Relaxed surfaces of Pt5ZnAl2 (Cmmm)

Miller indices refer to the conventional cell with roughly a = 7.5 Å, b = 8.0 Å, c = 4.0 Å. A slab's termination, or an adsorbate's site, needn't be the most stable one. Unless it was free, the lattice is the bulk crystal's, which may come from another functional.

A (221) slab with F added as an adsorbate (Al16FPt40Zn8), relaxed in RPBE with the first 32 atoms held:
65
Lattice="-5.0516 9.706 0 -11.0094 0 0 0 0 21.2667" pbc="T T F"
Zn -7.987 1.407 5.781
Zn -2.482 1.407 5.781
Pt -10.412 6.371 5.937
Pt -4.907 6.371 5.937
Pt -10.679 1.465 6.043
Pt -5.175 1.465 6.043
Al -11.763 3.992 5.971
Al -6.258 3.992 5.971
Pt -11.929 8.745 5.991
Pt -6.424 8.745 5.991
Pt -13.159 6.256 6.065
Pt -7.654 6.256 6.065
Al -14.667 8.648 6.143
Al -9.162 8.648 6.143
Pt -9.056 3.757 6.154
Pt -3.551 3.757 6.154
Pt -6.939 2.471 8.07
Pt -1.435 2.471 8.07
Al -11.873 7.299 8.1
Al -6.369 7.299 8.1
Pt -10.763 4.866 8.213
Pt -5.258 4.866 8.213
Pt -8.329 0.025 8.257
Pt -2.825 0.025 8.257
Al -9.662 2.325 8.317
Al -4.157 2.325 8.317
Zn -8.026 4.822 8.261
Zn -2.522 4.822 8.261
Pt -10.636 9.68 8.342
Pt -5.131 9.68 8.342
Pt -14.652 7.176 8.428
Pt -9.147 7.176 8.428
Pt -12.424 5.82 10.34
Pt -6.895 5.821 10.331
Al -6.841 0.979 10.45
Al -1.358 0.966 10.44
Pt -10.939 3.32 10.414
Pt -5.419 3.303 10.392
Pt -2.686 3.24 10.502
Pt -8.193 3.287 10.496
Pt -5.264 8.108 10.537
Zn -13.518 8.184 10.486
Zn -8.036 8.188 10.499
Al -9.701 5.703 10.645
Pt -10.78 8.151 10.595
Pt -9.583 0.828 10.682
Al -4.178 5.693 10.653
Pt -4.103 0.785 10.856
Al -12.43 4.349 12.624
Al -6.963 4.39 12.634
Pt -6.916 9.231 12.561
Pt -12.52 9.276 12.579
Pt -11.338 1.854 12.724
Pt -5.974 1.999 12.716
Pt -8.413 6.732 12.652
Pt -13.921 6.766 12.691
Pt -9.68 4.268 12.767
Pt -4.116 4.255 12.757
Pt -11.177 6.633 12.826
Pt -5.654 6.613 12.819
Al -15.288 9.017 12.784
Zn -8.596 1.9 12.985
Zn -2.999 1.886 12.996
Al -9.822 8.941 13.042
F -9.59 9.51 14.637

A (221) slab with F added as an adsorbate (Al16FPt40Zn8), relaxed in RPBE with the first 32 atoms held:
65
Lattice="-5.0516 9.706 0 -11.0094 0 0 0 0 21.2667" pbc="T T F"
Zn -7.987 1.407 5.781
Zn -2.482 1.407 5.781
Pt -10.412 6.371 5.937
Pt -4.907 6.371 5.937
Pt -10.679 1.465 6.043
Pt -5.175 1.465 6.043
Al -11.763 3.992 5.971
Al -6.258 3.992 5.971
Pt -11.929 8.745 5.991
Pt -6.424 8.745 5.991
Pt -13.159 6.256 6.065
Pt -7.654 6.256 6.065
Al -14.667 8.648 6.143
Al -9.162 8.648 6.143
Pt -9.056 3.757 6.154
Pt -3.551 3.757 6.154
Pt -6.939 2.471 8.07
Pt -1.435 2.471 8.07
Al -11.873 7.299 8.1
Al -6.369 7.299 8.1
Pt -10.763 4.866 8.213
Pt -5.258 4.866 8.213
Pt -8.329 0.025 8.257
Pt -2.825 0.025 8.257
Al -9.662 2.325 8.317
Al -4.157 2.325 8.317
Zn -8.026 4.822 8.261
Zn -2.522 4.822 8.261
Pt -10.636 9.68 8.342
Pt -5.131 9.68 8.342
Pt -14.652 7.176 8.428
Pt -9.147 7.176 8.428
Al -6.869 0.984 10.431
Al -1.354 0.959 10.442
Pt -10.911 3.271 10.378
Pt -5.43 3.303 10.425
Pt -12.387 5.82 10.358
Pt -6.88 5.822 10.357
Pt -2.665 3.286 10.51
Zn -13.531 8.166 10.499
Zn -8.021 8.164 10.494
Al -9.684 5.681 10.624
Pt -10.8 8.15 10.559
Pt -5.283 8.162 10.554
Pt -9.535 0.839 10.687
Pt -4.032 0.821 10.652
Pt -8.141 3.332 10.739
Al -4.182 5.703 10.653
Al -12.53 4.428 12.645
Pt -8.443 6.68 12.65
Pt -7.048 9.214 12.62
Pt -12.622 9.283 12.619
Pt -5.744 1.682 12.679
Pt -11.374 1.786 12.704
Pt -4.188 4.249 12.748
Pt -13.929 6.735 12.708
Pt -9.992 4.325 12.751
Pt -5.65 6.674 12.824
Al -15.329 9.04 12.805
Al -9.77 9.008 12.809
Al -6.869 4.414 12.854
Pt -11.19 6.817 12.889
Zn -8.643 1.947 12.993
Zn -3.025 1.89 12.979
F -7.388 3.701 14.36
